Relaxed crystal structures

LiPbF3 (Amm2), relaxed in r2SCAN:
{"group": "Amm2", "cell": {"a": 3.856, "b": 5.561, "c": 5.706}, "sites": [["Pb", "2a", 0, 0, 0.088], ["Li", "2b", 0.5, 0, 0.5349], ["F", "2a", 0, 0, 0.4999], ["F", "4e", 0.5, 0.2388, 0.254]]}

PbLa2F2 (P-3m1), relaxed in r2SCAN:
{"group": "P-3m1", "cell": {"a": 4.456, "c": 7.276}, "sites": [["Pb", "1a", 0, 0, 0], ["La", "2d", "1/3", "2/3", 0.2611], ["F", "2d", "1/3", "2/3", 0.598]]}

PbOF (P-4m2), relaxed in r2SCAN:
{"group": "P-4m2", "cell": {"a": 3.83, "c": 6.134}, "sites": [["Pb", "1a", 0, 0, 0], ["Pb", "1c", 0.5, 0.5, 0.5], ["O", "2g", 0, 0.5, 0.1725], ["F", "2g", 0, 0.5, 0.7282]]}

SrPbO2F2 (P-4m2), relaxed in r2SCAN:
{"group": "P-4m2", "cell": {"a": 3.832, "c": 5.991}, "sites": [["Pb", "1a", 0, 0, 0], ["Sr", "1c", 0.5, 0.5, 0.5], ["O", "2g", 0, 0.5, 0.1743], ["F", "2g", 0, 0.5, 0.7181]]}
